Relaxed point defects in Al4MgBeSi2N8 (Pm)

Each is one defect in a periodic cell, named by the atoms that it adds and removes. Nearby atoms may have rearranged, and its site needn't be the most stable one. Unless it was free, the lattice is the bulk crystal's, which may come from another functional.

One interstitial Na atom (Al16Be4Mg4N32NaSi8, charge +1), loosely relaxed in r2SCAN:
65
Lattice="5.2534 -6.1805 4.9032 5.2534 6.1805 4.9032 -5.2715 -6.1805 4.8859" pbc="T T T"
N 1.672 -1.521 1.871
N 1.675 1.508 1.869
Be 0.806 -3.099 2.456
Si 0.861 -0.006 2.479
N 1.027 -0.008 4.196
N -1.793 -4.482 4.309
N 3.523 -4.439 4.311
N 0.741 -3.116 4.26
N 3.468 -1.703 4.363
N 3.469 1.686 4.363
Al -3.638 -4.479 4.774
Al 1.767 -4.581 4.871
Si -0.898 -3.11 4.881
Si 4.357 -3.069 4.902
Al 1.69 -1.595 4.886
Mg 4.413 -0.008 4.897
Al 1.691 1.579 4.885
Si 4.357 3.053 4.901
Na -2.469 -6.19 5.645
N -0.85 -3.102 6.641
N 4.413 -3.095 6.655
N 4.415 3.08 6.654
N 1.683 -7.685 6.764
N 1.686 -4.689 6.762
N 1.672 -1.505 6.789
N 6.966 -1.514 6.753
N 1.672 1.488 6.787
N 6.966 1.497 6.75
N -0.783 -6.189 6.914
N 4.441 -6.19 6.923
N 4.499 -0.006 7.011
Be 0.782 -9.236 7.322
Al 3.505 -7.77 7.336
Si 0.907 -6.186 7.34
Al 3.507 -4.608 7.335
Be 0.783 -3.141 7.32
Al 3.498 -1.597 7.329
Si 6.245 -0.008 7.32
Al 3.497 1.584 7.329
Al -1.731 -7.807 7.396
Al -1.729 -4.571 7.396
Be 6.06 -3.1 7.36
Si 0.89 -0.008 7.352
N 6.488 -0.01 9.038
N 0.697 -9.198 9.115
N 1.048 -6.189 9.075
N 0.696 -3.179 9.114
N 1.039 -0.009 9.09
N 3.487 -7.922 9.205
N 3.488 -4.456 9.205
N 5.993 -3.08 9.164
N 8.777 -1.757 9.214
N 3.459 -1.715 9.212
Mg 4.606 -0.008 9.418
Mg 4.364 -6.189 9.75
Al 1.727 -4.62 9.748
Al 1.615 -1.72 9.678
Mg 9.625 -0.008 9.744
Al 1.727 -7.757 9.75
Si 4.354 -3.086 9.785
Al 7.022 -1.617 9.777
N 4.405 -3.094 11.546
N 4.449 -6.188 11.827
Al 3.512 -7.77 12.228
Al 3.511 -4.607 12.228

One interstitial Na atom (Al16Be4Mg4N32NaSi8, charge -1), loosely relaxed in r2SCAN:
65
Lattice="5.2534 -6.1805 4.9032 5.2534 6.1805 4.9032 -5.2715 -6.1805 4.8859" pbc="T T T"
N 1.721 -1.606 1.853
Si 0.984 -0.09 2.392
N 1.086 -0.013 4.137
N -1.692 -4.469 4.232
N 0.79 -3.08 4.239
N 3.49 1.735 4.234
N 3.552 -4.463 4.349
N 3.53 -1.718 4.328
Al -3.442 -4.679 4.778
Al 1.768 -4.562 4.846
Si -0.84 -3.1 4.824
Al 1.74 -1.595 4.825
Mg 4.436 0.028 4.775
Si 4.392 3.093 4.82
Si 4.401 -3.09 4.929
Al 1.745 1.563 4.858
N -3.321 -5.059 6.576
N -0.839 -3.104 6.596
N 4.436 3.123 6.568
N 1.703 -4.681 6.749
N 4.286 -3.062 6.696
N 1.645 -1.481 6.71
N 1.745 -7.687 6.777
N 4.394 0.093 6.788
N 1.72 1.515 6.766
N 6.94 1.618 6.81
N -0.727 -6.251 6.887
N 4.524 -6.168 6.884
Na 6.584 -3.124 7.011
Al 3.435 -1.454 7.187
Al -1.739 -7.779 7.344
Al 3.581 -7.75 7.274
Si 0.956 -6.186 7.306
Al -1.657 -4.684 7.263
Be 0.822 -3.125 7.315
Si 0.935 0.02 7.317
Al 3.565 1.635 7.271
Be 6.138 3.032 7.302
Be 0.831 -9.293 7.373
Al 3.508 -4.618 7.356
Si 5.998 -0.405 7.469
Be 5.085 -2.286 8.179
N 1.06 -6.162 9.012
N 1.117 -0.069 9.026
N 3.572 -7.923 9.113
N 0.756 -3.119 9.092
N 0.8 -9.288 9.225
N 3.48 -4.528 9.248
N 3.576 -1.818 9.155
N 8.751 -1.718 9.158
N 6.354 0.046 9.155
N 5.951 -3.133 9.329
Al 1.816 -7.702 9.652
Al 1.765 -1.662 9.733
Mg 4.416 -0.024 9.724
Mg 9.706 -0.008 9.714
Mg 4.413 -6.219 9.752
Al 6.985 -1.574 9.778
Al 1.705 -4.64 9.855
Si 4.324 -3.221 9.946
N 2.007 -7.299 11.404
N 4.409 -3.122 11.649
N 4.529 -6.118 11.821
Al 3.602 -7.688 12.173
Al 3.426 -4.636 12.266

One interstitial Na atom (Al16Be4Mg4N32NaSi8, atomic moments summing to 0.5 μB), loosely relaxed in r2SCAN:
65
Lattice="5.2534 -6.1805 4.9032 5.2534 6.1805 4.9032 -5.2715 -6.1805 4.8859" pbc="T T T"
N 1.721 -1.641 1.852
Si 0.989 -0.107 2.389
N 1.09 -0.016 4.131
N -1.696 -4.471 4.226
N 0.785 -3.101 4.235
N 3.498 1.73 4.241
N 3.528 -1.717 4.336
N 3.542 -4.46 4.361
Al -3.441 -4.688 4.776
Si -0.849 -3.105 4.829
Al 1.731 -1.603 4.815
Mg 4.433 0.021 4.786
Al 1.745 1.566 4.843
Si 4.393 3.092 4.827
Al 1.761 -4.576 4.877
Si 4.404 -3.084 4.934
N -3.306 -5.09 6.567
N -0.847 -3.108 6.6
N 4.442 3.11 6.578
N 4.294 -3.036 6.71
N 1.63 -1.481 6.699
N 1.743 -7.692 6.77
N 1.707 -4.691 6.765
N 4.447 0.078 6.826
N 1.709 1.51 6.753
N 6.915 1.543 6.81
N -0.717 -6.257 6.879
N 4.527 -6.172 6.895
Na 6.56 -3.175 7.017
Al 3.404 -1.442 7.172
Al -1.736 -7.772 7.349
Al 3.576 -7.755 7.285
Si 0.956 -6.202 7.316
Al -1.651 -4.695 7.265
Be 0.81 -3.126 7.317
Si 0.92 0.017 7.309
Al 3.548 1.628 7.271
Be 6.11 3.04 7.313
Be 0.84 -9.291 7.371
Al 3.518 -4.618 7.359
Si 6.157 -0.042 7.353
Be 5.032 -2.308 8.173
N 1.064 -6.174 9.027
N 1.11 -0.07 9.016
N 3.559 -7.919 9.134
N 0.762 -3.119 9.099
N 3.59 -1.809 9.132
N 6.356 0.032 9.101
N 0.799 -9.294 9.236
N 8.764 -1.716 9.168
N 3.484 -4.519 9.26
N 5.953 -3.104 9.302
Al 1.804 -7.716 9.687
Mg 4.424 -6.219 9.74
Al 1.769 -1.652 9.726
Mg 4.425 -0.018 9.707
Mg 9.71 -0.009 9.726
Al 1.705 -4.627 9.799
Al 7.006 -1.568 9.774
Si 4.329 -3.21 9.949
N 1.935 -7.353 11.476
N 4.399 -3.125 11.65
N 4.508 -6.124 11.814
Al 3.587 -7.701 12.184
Al 3.459 -4.634 12.282
